Relaxed point defects in Si6Se (I-4m2)

Each is one defect in a periodic cell, named by the atoms that it adds and removes. Nearby atoms may have rearranged, and its site needn't be the most stable one. Unless it was free, the lattice is the bulk crystal's, which may come from another functional.

One interstitial Si atom (Se36Si217, charge +2), loosely relaxed in r2SCAN+rVV10:
253
Lattice="11.4071 0 0 0 11.4071 0 5.7036 5.7036 40.8681" pbc="T T T"
Si 7.622 7.604 -0.004
Si 3.824 1.901 1.363
Si 7.627 1.901 1.363
Si 11.43 1.901 1.362
Si 3.824 5.702 1.363
Si 7.628 5.701 1.364
Si 11.431 5.702 1.361
Si 3.823 9.505 1.363
Si 7.627 9.506 1.363
Si 11.43 9.506 1.362
Si 1.925 1.901 2.732
Si 5.727 1.902 2.731
Si 9.531 1.902 2.73
Si 1.924 5.702 2.732
Si 5.726 5.703 2.731
Si 9.532 5.702 2.731
Si 1.924 9.505 2.732
Si 5.726 9.506 2.73
Si 9.531 9.505 2.73
Si 1.926 3.801 4.102
Si 5.728 3.802 4.1
Si 9.533 3.8 4.101
Si 1.925 7.602 4.1
Si 5.728 7.604 4.098
Si 9.533 7.603 4.097
Si 1.926 11.406 4.101
Si 5.728 11.407 4.098
Si 9.533 11.407 4.097
Si 3.829 3.799 5.47
Si 7.632 3.802 5.466
Si 11.435 3.799 5.473
Si 3.828 7.602 5.467
Si 7.633 7.602 5.463
Si 11.433 7.601 5.469
Si 3.829 11.406 5.469
Si 7.632 11.406 5.463
Si 11.433 11.405 5.47
Si 3.832 1.898 6.84
Si 7.635 1.899 6.831
Si 11.435 1.896 6.844
Si 3.831 5.701 6.837
Si 7.634 5.702 6.834
Si 11.435 5.701 6.84
Si 3.832 9.503 6.834
Si 7.636 9.503 6.827
Si 11.436 9.502 6.835
Si 1.933 1.895 8.213
Si 5.74 1.896 8.202
Si 9.53 1.897 8.207
Si 1.932 5.703 8.206
Si 5.735 5.698 8.203
Si 9.532 5.7 8.207
Si 1.932 9.505 8.202
Si 5.739 9.499 8.194
Si 9.533 9.503 8.2
Si 1.931 3.802 9.574
Si 5.739 3.796 9.571
Si 9.529 3.799 9.575
Si 1.932 7.606 9.571
Si 5.739 7.601 9.566
Si 9.535 7.605 9.57
Si 1.936 11.396 9.583
Si 5.745 11.395 9.562
Si 9.532 11.4 9.572
Si 3.839 3.792 10.934
Si 11.433 3.802 10.936
Si 3.842 7.605 10.932
Si 7.636 7.594 10.94
Si 11.436 7.615 10.935
Si 3.856 11.393 10.934
Si 7.634 11.386 10.944
Si 11.431 11.413 10.938
Si 7.633 3.794 10.951
Si 3.842 1.885 12.295
Si 7.629 1.88 12.307
Si 11.432 1.905 12.308
Si 3.842 5.702 12.29
Si 7.643 5.702 12.321
Si 11.439 5.71 12.293
Si 3.855 9.494 12.315
Si 7.639 9.481 12.323
Si 11.434 9.514 12.308
Si 1.942 5.712 13.644
Si 5.737 5.668 13.683
Si 9.55 5.689 13.685
Si 1.941 9.535 13.657
Si 5.756 9.489 13.719
Si 9.536 9.508 13.696
Si 1.94 13.302 13.653
Si 5.732 13.284 13.678
Si 9.525 13.295 13.673
Si 5.721 3.773 15.032
Si 9.544 3.783 15.018
Si 13.369 3.802 14.969
Si 5.614 7.555 15.034
Si 9.659 7.588 15.028
Si 13.367 7.623 14.962
Si 5.713 11.404 15.05
Si 9.525 11.41 15.042
Si 13.325 11.417 15.03
Se 11.485 3.655 16.356
Se 3.818 3.804 16.422
Se 7.63 3.897 16.437
Se 3.782 7.617 16.444
Se 11.528 7.559 16.399
Se 11.419 11.328 16.446
Se 3.808 11.414 16.45
Se 7.734 7.769 16.523
Se 7.615 11.484 16.451
Se 10.043 5.473 18.64
Si 8.484 7.081 18.791
Se 9.46 13.195 19.049
Se 5.263 5.801 19.108
Se 13.176 9.416 19.121
Se 13.263 13.256 19.093
Se 5.598 13.39 19.054
Se 13.284 5.63 19.166
Se 9.231 9.333 19.196
Se 5.517 9.585 19.158
Si 7.059 6.125 20.44
Si 7.509 13.501 20.392
Si 11.433 5.599 20.474
Si 11.356 13.224 20.465
Si 3.727 13.298 20.522
Si 3.596 5.67 20.649
Si 11.378 9.375 20.587
Si 3.622 9.479 20.579
Si 7.264 9.698 20.675
Se 7.661 4.161 21.6
Se 11.317 3.704 21.868
Se 11.152 7.454 21.899
Se 11.26 11.297 21.886
Se 3.687 11.4 21.93
Se 7.498 11.653 21.913
Se 3.742 3.742 21.982
Se 3.561 7.602 22.007
Se 7.235 7.818 22.06
Se 5.664 5.721 24.436
Se 9.458 5.705 24.438
Se 13.263 5.696 24.435
Se 9.451 9.509 24.436
Se 13.248 9.506 24.44
Se 5.704 13.338 24.441
Se 9.501 13.321 24.431
Se 13.304 13.296 24.438
Se 5.628 9.546 24.458
Si 5.702 3.823 25.848
Si 9.503 3.808 25.846
Si 13.303 3.796 25.841
Si 5.699 7.621 25.844
Si 9.501 7.606 25.843
Si 13.303 7.603 25.841
Si 9.5 11.418 25.838
Si 13.3 11.405 25.85
Si 5.699 11.446 25.858
Si 3.799 3.81 27.187
Si 7.604 3.811 27.19
Si 11.405 3.804 27.187
Si 3.8 7.614 27.186
Si 7.603 7.615 27.187
Si 11.406 7.608 27.185
Si 3.795 11.423 27.194
Si 7.605 11.42 27.19
Si 11.399 11.411 27.188
Si 7.604 5.712 28.553
Si 11.408 5.707 28.552
Si 15.208 5.712 28.552
Si 7.605 9.516 28.553
Si 11.407 9.509 28.552
Si 15.21 9.515 28.552
Si 7.601 13.318 28.558
Si 11.4 13.312 28.555
Si 15.201 13.321 28.561
Si 5.703 5.707 29.921
Si 9.507 5.708 29.92
Si 13.308 5.71 29.921
Si 5.704 9.509 29.921
Si 9.507 9.509 29.92
Si 13.309 9.512 29.92
Si 5.7 13.313 29.923
Si 9.503 13.314 29.924
Si 13.301 13.316 29.925
Si 5.707 7.607 31.287
Si 9.51 7.608 31.287
Si 13.312 7.61 31.287
Si 5.705 11.41 31.287
Si 9.509 11.41 31.287
Si 13.311 11.411 31.287
Si 5.705 15.213 31.288
Si 9.509 15.215 31.289
Si 13.309 15.217 31.289
Si 7.61 7.607 32.654
Si 11.412 7.609 32.655
Si 15.213 7.608 32.655
Si 7.608 11.409 32.653
Si 11.411 11.41 32.654
Si 15.213 11.409 32.655
Si 7.608 15.213 32.655
Si 11.41 15.215 32.657
Si 15.212 15.213 32.655
Si 7.613 5.706 34.023
Si 11.415 5.708 34.024
Si 15.217 5.707 34.023
Si 7.613 9.508 34.022
Si 11.415 9.509 34.023
Si 15.217 9.508 34.023
Si 7.613 13.31 34.021
Si 11.415 13.311 34.022
Si 15.217 13.311 34.022
Si 5.712 5.704 35.391
Si 9.515 5.704 35.391
Si 13.317 5.704 35.391
Si 5.713 9.506 35.39
Si 9.515 9.506 35.39
Si 13.317 9.506 35.391
Si 5.713 13.308 35.39
Si 9.515 13.309 35.389
Si 13.317 13.309 35.39
Si 5.714 7.605 36.758
Si 9.516 7.605 36.759
Si 13.319 7.605 36.759
Si 5.714 11.407 36.758
Si 9.517 11.407 36.758
Si 13.319 11.407 36.759
Si 5.714 15.209 36.758
Si 9.517 15.209 36.758
Si 13.319 15.209 36.759
Si 7.616 7.605 38.126
Si 11.419 7.604 38.127
Si 15.222 7.604 38.127
Si 7.617 11.407 38.126
Si 11.419 11.407 38.127
Si 15.222 11.407 38.127
Si 7.617 15.21 38.126
Si 11.419 15.209 38.127
Si 15.222 15.209 38.127
Si 7.622 5.703 39.494
Si 11.423 5.703 39.495
Si 15.226 5.703 39.495
Si 7.622 9.506 39.494
Si 11.423 9.506 39.494
Si 15.226 9.505 39.494
Si 7.622 13.308 39.494
Si 11.423 13.307 39.496
Si 15.226 13.308 39.496
Si 5.722 5.704 40.862
Si 9.523 5.704 40.863
Si 13.326 5.704 40.863
Si 5.722 9.505 40.861
Si 9.523 9.506 40.862
Si 13.326 9.506 40.862
Si 5.722 13.308 40.862
Si 9.523 13.308 40.863

One interstitial Si atom (Se36Si217, charge +1, atomic moments summing to 0.5 μB), relaxed in r2SCAN+rVV10:
253
Lattice="11.4071 0 0 0 11.4071 0 5.7036 5.7036 40.8681" pbc="T T T"
Si 3.822 1.9 1.362
Si 7.624 1.9 1.361
Si 11.428 1.9 1.361
Si 3.822 5.702 1.362
Si 7.624 5.702 1.361
Si 11.429 5.702 1.361
Si 3.822 9.505 1.362
Si 7.624 9.505 1.361
Si 11.428 9.505 1.361
Si 1.922 1.9 2.731
Si 5.724 1.901 2.729
Si 9.527 1.9 2.727
Si 1.922 5.701 2.73
Si 5.724 5.703 2.728
Si 9.528 5.702 2.726
Si 1.922 9.504 2.731
Si 5.724 9.505 2.729
Si 9.527 9.504 2.727
Si 1.923 3.8 4.1
Si 5.725 3.802 4.097
Si 9.528 3.802 4.094
Si 1.923 7.602 4.097
Si 5.725 7.603 4.096
Si 9.53 7.602 4.094
Si 1.923 11.406 4.098
Si 5.725 11.406 4.096
Si 9.529 11.405 4.093
Si 3.826 3.799 5.466
Si 7.629 3.801 5.46
Si 11.427 3.799 5.464
Si 3.825 7.6 5.464
Si 7.63 7.6 5.459
Si 11.429 7.601 5.463
Si 3.826 11.405 5.465
Si 7.629 11.405 5.459
Si 11.428 11.404 5.463
Si 3.829 1.897 6.834
Si 7.631 1.899 6.824
Si 11.425 1.897 6.831
Si 3.827 5.7 6.833
Si 7.63 5.701 6.83
Si 11.429 5.7 6.833
Si 3.827 9.502 6.83
Si 7.633 9.502 6.824
Si 11.431 9.502 6.829
Si 1.921 1.896 8.193
Si 5.737 1.896 8.195
Si 9.525 1.897 8.201
Si 1.924 5.701 8.199
Si 5.731 5.698 8.198
Si 9.528 5.701 8.201
Si 1.925 9.502 8.196
Si 5.734 9.497 8.189
Si 9.53 9.502 8.196
Si 1.922 3.796 9.559
Si 5.735 3.795 9.564
Si 9.525 3.799 9.569
Si 1.926 7.603 9.565
Si 5.734 7.6 9.562
Si 9.529 7.603 9.566
Si 1.923 11.403 9.561
Si 5.74 11.396 9.553
Si 9.527 11.4 9.566
Si 3.827 3.784 10.915
Si 7.629 3.795 10.945
Si 11.429 3.8 10.928
Si 3.833 7.601 10.924
Si 7.631 7.594 10.937
Si 11.43 7.61 10.931
Si 3.838 11.401 10.906
Si 7.628 11.385 10.938
Si 11.427 11.408 10.929
Si 3.837 1.881 12.281
Si 7.625 1.88 12.298
Si 11.429 1.901 12.297
Si 3.833 5.687 12.271
Si 7.635 5.701 12.316
Si 11.431 5.706 12.29
Si 3.832 9.51 12.28
Si 7.629 9.483 12.318
Si 11.423 9.511 12.301
Si 1.938 5.712 13.633
Si 1.932 9.53 13.643
Si 1.938 13.298 13.642
Si 5.717 5.676 13.66
Si 9.542 5.698 13.681
Si 5.717 9.498 13.673
Si 9.529 9.493 13.692
Si 5.726 13.287 13.667
Si 9.523 13.293 13.663
Si 5.723 3.782 15.014
Si 9.54 3.783 15.003
Si 13.368 3.8 14.955
Si 5.603 7.579 14.977
Si 9.618 7.588 15.044
Si 13.356 7.621 14.959
Si 5.71 11.396 15.026
Si 9.515 11.401 15.027
Si 13.324 11.411 15.018
Se 11.483 3.649 16.338
Se 3.819 3.806 16.403
Se 7.63 3.849 16.419
Se 3.781 7.613 16.41
Se 11.511 7.551 16.389
Se 11.415 11.321 16.425
Se 3.808 11.41 16.431
Se 7.607 11.437 16.433
Se 7.702 7.621 16.524
Se 10.084 5.456 18.667
Si 8.54 7.077 18.841
Se 5.319 5.819 19.129
Se 13.206 9.433 19.132
Se 9.466 13.185 19.057
Se 13.265 13.258 19.097
Se 5.61 13.393 19.061
Se 13.319 5.638 19.167
Se 9.288 9.316 19.234
Se 5.54 9.594 19.163
Si 7.522 13.508 20.405
Si 11.469 5.596 20.486
Si 7.122 6.124 20.475
Si 11.362 13.241 20.48
Si 3.736 13.306 20.522
Si 3.632 5.684 20.646
Si 11.406 9.394 20.6
Si 3.647 9.489 20.578
Si 7.282 9.69 20.682
Se 7.677 4.131 21.65
Se 11.347 3.707 21.895
Se 11.168 7.453 21.905
Se 11.299 11.328 21.902
Se 3.708 11.408 21.933
Se 7.511 11.65 21.911
Se 3.76 3.751 21.983
Se 3.575 7.612 22.013
Se 7.227 7.838 22.088
Se 9.459 5.709 24.445
Se 9.462 9.514 24.448
Se 9.5 13.328 24.444
Se 5.67 5.723 24.452
Se 13.266 5.699 24.452
Se 13.259 9.511 24.457
Se 5.641 9.556 24.483
Se 5.708 13.34 24.455
Se 13.302 13.301 24.454
Si 9.5 7.608 25.848
Si 9.498 11.423 25.845
Si 5.702 3.823 25.859
Si 9.504 3.815 25.853
Si 13.306 3.798 25.852
Si 5.698 7.625 25.855
Si 13.303 7.606 25.85
Si 13.3 11.411 25.86
Si 5.695 11.454 25.874
Si 3.799 3.815 27.197
Si 7.605 3.816 27.197
Si 11.406 3.808 27.194
Si 3.799 7.616 27.194
Si 7.604 7.62 27.193
Si 11.403 7.611 27.191
Si 7.605 11.425 27.199
Si 11.398 11.414 27.195
Si 15.2 11.426 27.206
Si 7.606 5.717 28.56
Si 11.406 5.71 28.558
Si 15.208 5.716 28.561
Si 7.605 9.519 28.559
Si 11.405 9.512 28.558
Si 15.209 9.517 28.56
Si 7.602 13.323 28.565
Si 11.401 13.315 28.561
Si 15.2 13.325 28.568
Si 5.704 5.71 29.925
Si 9.507 5.711 29.926
Si 13.307 5.712 29.926
Si 5.704 9.511 29.925
Si 9.506 9.511 29.926
Si 13.307 9.513 29.925
Si 5.7 13.315 29.928
Si 9.503 13.316 29.93
Si 13.301 13.319 29.931
Si 5.707 7.61 31.291
Si 9.51 7.61 31.292
Si 13.31 7.612 31.291
Si 5.705 11.412 31.291
Si 9.508 11.412 31.291
Si 13.309 11.413 31.291
Si 5.705 15.216 31.291
Si 9.508 15.217 31.293
Si 13.307 15.219 31.294
Si 7.609 7.608 32.658
Si 11.411 7.61 32.659
Si 15.213 7.609 32.657
Si 7.607 11.411 32.657
Si 11.41 11.412 32.658
Si 15.212 11.411 32.658
Si 7.607 15.214 32.658
Si 11.409 15.217 32.661
Si 15.212 15.214 32.658
Si 7.611 5.707 34.026
Si 11.413 5.709 34.027
Si 15.216 5.707 34.025
Si 7.611 9.509 34.024
Si 11.414 9.51 34.025
Si 15.216 9.509 34.025
Si 7.612 13.312 34.024
Si 11.414 13.313 34.025
Si 15.216 13.312 34.025
Si 5.71 5.704 35.393
Si 9.513 5.705 35.394
Si 13.316 5.705 35.393
Si 5.711 9.506 35.392
Si 9.513 9.506 35.392
Si 13.316 9.506 35.392
Si 5.711 13.308 35.392
Si 9.513 13.309 35.392
Si 13.316 13.309 35.392
Si 5.712 7.605 36.76
Si 9.515 7.605 36.76
Si 13.318 7.605 36.761
Si 5.713 11.407 36.759
Si 9.515 11.407 36.759
Si 13.318 11.407 36.76
Si 5.713 15.209 36.76
Si 9.515 15.209 36.76
Si 13.318 15.209 36.76
Si 7.615 7.604 38.127
Si 11.417 7.604 38.127
Si 15.22 7.604 38.128
Si 7.615 11.406 38.127
Si 11.417 11.406 38.127
Si 15.22 11.407 38.127
Si 7.615 15.209 38.127
Si 11.417 15.209 38.127
Si 15.22 15.209 38.128
Si 7.62 5.703 39.495
Si 11.422 5.703 39.495
Si 15.225 5.703 39.495
Si 7.62 9.505 39.494
Si 11.422 9.505 39.495
Si 15.225 9.505 39.495
Si 7.62 13.307 39.494
Si 11.422 13.307 39.495
Si 15.225 13.307 39.495
Si 5.72 5.702 40.862
Si 9.522 5.703 40.863
Si 13.324 5.703 40.862
Si 5.72 9.505 40.862
Si 9.521 9.505 40.862
Si 13.324 9.505 40.862
Si 5.72 13.307 40.862
Si 9.521 13.307 40.862
Si 13.324 13.307 40.862

One interstitial Se atom (Se37Si216, charge +2), relaxed in r2SCAN+rVV10:
253
Lattice="11.4071 0 0 0 11.4071 0 5.7036 5.7036 40.8681" pbc="T T T"
Si 3.807 1.919 1.334
Si 7.607 1.912 1.344
Si 11.404 1.918 1.333
Si 3.806 5.705 1.333
Si 7.605 5.707 1.344
Si 11.402 5.706 1.332
Si 3.805 9.515 1.339
Si 7.606 9.513 1.343
Si 11.407 9.515 1.338
Si 1.901 1.915 2.69
Si 5.705 1.929 2.711
Si 9.508 1.928 2.711
Si 1.9 5.689 2.688
Si 5.7 5.703 2.709
Si 9.507 5.705 2.71
Si 1.902 9.51 2.704
Si 5.705 9.517 2.711
Si 9.508 9.518 2.711
Si 1.899 7.587 4.045
Si 1.901 3.801 4.073
Si 5.709 3.819 4.101
Si 9.505 3.82 4.101
Si 5.692 7.608 4.068
Si 9.513 7.611 4.07
Si 1.903 11.424 4.054
Si 5.687 11.426 4.07
Si 9.522 11.427 4.069
Si 3.794 3.797 5.45
Si 3.784 7.566 5.428
Si 7.601 7.607 5.424
Si 11.42 7.565 5.43
Si 3.789 11.438 5.443
Si 11.422 11.438 5.44
Si 7.606 11.54 5.412
Si 7.608 3.849 5.484
Si 11.417 3.796 5.453
Si 3.693 9.492 6.743
Si 11.501 9.493 6.739
Si 7.58 9.58 6.672
Si 3.794 1.911 6.84
Si 11.416 1.908 6.842
Si 3.784 5.686 6.829
Si 11.431 5.686 6.832
Si 7.603 1.958 6.869
Si 7.607 5.752 6.872
Si 1.902 1.907 8.222
Si 5.688 1.914 8.218
Si 9.519 1.914 8.217
Si 1.905 5.687 8.226
Si 5.672 5.658 8.208
Si 9.542 5.661 8.211
Si 1.893 9.515 8.246
Si 5.513 9.598 8.195
Si 9.704 9.598 8.214
Se 7.614 8.558 8.928
Si 1.903 3.797 9.61
Si 5.691 3.787 9.616
Si 9.523 3.787 9.616
Si 5.511 7.511 9.62
Si 9.704 7.508 9.633
Si 1.902 7.593 9.59
Si 1.898 11.423 9.607
Si 5.667 11.445 9.621
Si 9.542 11.451 9.626
Si 7.606 3.739 10.963
Si 3.794 3.793 10.991
Si 11.418 3.792 10.991
Si 3.779 11.421 11.002
Si 7.603 11.353 10.958
Si 11.428 11.425 11.006
Si 3.71 7.613 11.088
Si 11.512 7.611 11.097
Si 7.616 7.535 11.163
Si 7.603 1.847 12.348
Si 3.792 1.905 12.38
Si 11.417 1.907 12.384
Si 7.604 5.564 12.418
Si 3.788 5.669 12.393
Si 11.422 5.665 12.396
Si 3.787 9.541 12.401
Si 7.605 9.506 12.416
Si 11.422 9.542 12.403
Si 5.705 13.29 13.729
Si 9.501 13.29 13.729
Si 5.69 5.682 13.758
Si 9.518 5.681 13.76
Si 13.309 5.684 13.781
Si 5.691 9.501 13.763
Si 9.516 9.501 13.765
Si 13.308 9.526 13.784
Si 13.309 13.306 13.761
Si 5.702 3.771 15.102
Si 9.507 3.771 15.102
Si 13.309 3.783 15.126
Si 5.702 7.592 15.1
Si 9.504 7.592 15.101
Si 13.308 7.602 15.105
Si 5.71 11.406 15.105
Si 9.5 11.407 15.104
Si 13.308 11.419 15.131
Se 3.812 3.768 16.512
Se 7.604 3.793 16.49
Se 11.398 3.77 16.512
Se 3.804 7.583 16.5
Se 7.602 7.595 16.493
Se 11.404 7.583 16.497
Se 3.815 11.396 16.508
Se 7.606 11.406 16.508
Se 11.394 11.398 16.507
Se 9.501 5.703 19.042
Se 5.706 9.506 19.046
Se 5.708 13.303 19.049
Se 5.709 5.703 19.052
Se 13.305 5.7 19.054
Se 9.501 9.508 19.051
Se 13.308 9.504 19.05
Se 9.499 13.3 19.054
Se 13.309 13.304 19.055
Si 3.804 5.704 20.446
Si 11.399 5.703 20.447
Si 3.805 9.505 20.446
Si 11.405 9.5 20.447
Si 3.808 13.306 20.449
Si 11.403 13.311 20.449
Si 7.609 5.703 20.453
Si 7.602 9.503 20.452
Si 7.602 13.312 20.457
Se 3.797 3.803 21.841
Se 11.413 3.805 21.845
Se 3.798 7.604 21.842
Se 7.604 7.603 21.85
Se 11.411 7.602 21.845
Se 3.797 11.405 21.844
Se 7.606 11.406 21.845
Se 11.41 11.406 21.837
Se 7.604 3.805 21.854
Se 5.705 5.704 24.416
Se 9.507 5.705 24.414
Se 13.309 5.705 24.418
Se 5.704 9.507 24.419
Se 9.507 9.505 24.417
Se 13.309 9.507 24.417
Se 5.705 13.31 24.416
Se 9.507 13.311 24.419
Se 13.309 13.309 24.417
Si 5.705 3.804 25.817
Si 9.507 3.806 25.817
Si 13.309 3.803 25.817
Si 5.705 7.605 25.816
Si 9.508 7.604 25.817
Si 13.31 7.606 25.817
Si 5.705 11.41 25.816
Si 9.508 11.407 25.816
Si 13.31 11.408 25.817
Si 3.803 3.804 27.163
Si 7.606 3.804 27.162
Si 11.409 3.804 27.163
Si 3.804 7.607 27.163
Si 7.606 7.607 27.162
Si 11.409 7.607 27.163
Si 3.804 11.409 27.163
Si 7.606 11.409 27.162
Si 11.409 11.409 27.163
Si 7.608 5.706 28.528
Si 11.41 5.706 28.529
Si 15.213 5.706 28.529
Si 7.608 9.508 28.529
Si 11.41 9.508 28.529
Si 15.212 9.508 28.53
Si 7.607 13.31 28.528
Si 11.41 13.31 28.529
Si 15.213 13.31 28.529
Si 5.707 5.706 29.896
Si 9.508 5.706 29.897
Si 13.311 5.706 29.897
Si 5.707 9.508 29.897
Si 9.509 9.508 29.898
Si 13.311 9.508 29.898
Si 5.706 13.31 29.897
Si 9.508 13.31 29.896
Si 13.311 13.31 29.897
Si 5.705 7.607 31.264
Si 9.507 7.607 31.264
Si 13.309 7.607 31.264
Si 5.705 11.409 31.264
Si 9.507 11.41 31.264
Si 13.309 11.41 31.265
Si 5.705 15.212 31.263
Si 9.507 15.211 31.263
Si 13.309 15.212 31.263
Si 7.605 7.606 32.633
Si 11.407 7.607 32.632
Si 15.21 7.607 32.632
Si 7.605 11.409 32.633
Si 11.408 11.41 32.632
Si 15.21 11.41 32.632
Si 7.606 15.212 32.631
Si 11.407 15.212 32.63
Si 15.211 15.212 32.63
Si 7.606 5.705 34
Si 11.408 5.705 33.999
Si 15.211 5.705 33.999
Si 7.606 9.508 34.001
Si 11.408 9.508 34
Si 15.211 9.508 34
Si 7.606 13.312 34
Si 11.408 13.312 33.999
Si 15.212 13.312 33.999
Si 5.704 5.705 35.368
Si 9.507 5.705 35.368
Si 13.309 5.705 35.366
Si 5.704 9.508 35.369
Si 9.507 9.508 35.368
Si 13.309 9.508 35.367
Si 5.705 13.312 35.368
Si 9.507 13.312 35.369
Si 13.309 13.312 35.365
Si 5.702 7.606 36.736
Si 9.505 7.606 36.736
Si 13.307 7.605 36.733
Si 5.703 11.411 36.736
Si 9.505 11.411 36.736
Si 13.308 11.412 36.733
Si 5.703 15.213 36.739
Si 9.504 15.213 36.739
Si 13.307 15.212 36.736
Si 7.604 7.608 38.103
Si 11.408 7.607 38.102
Si 15.207 7.607 38.102
Si 7.604 11.414 38.104
Si 11.408 11.413 38.101
Si 15.207 11.413 38.102
Si 7.604 15.216 38.11
Si 11.407 15.213 38.105
Si 15.207 15.213 38.105
Si 7.606 5.712 39.477
Si 11.41 5.708 39.473
Si 15.208 5.708 39.473
Si 7.606 9.511 39.467
Si 11.411 9.511 39.465
Si 15.205 9.511 39.466
Si 7.606 13.314 39.476
Si 11.41 13.312 39.473
Si 15.207 13.312 39.473
Si 5.701 5.714 40.84
Si 9.511 5.715 40.842
Si 13.309 5.712 40.845
Si 5.7 9.515 40.827
Si 9.511 9.515 40.828
Si 13.308 9.513 40.838
Si 5.701 13.315 40.84
Si 9.51 13.315 40.841
Si 13.309 13.313 40.845
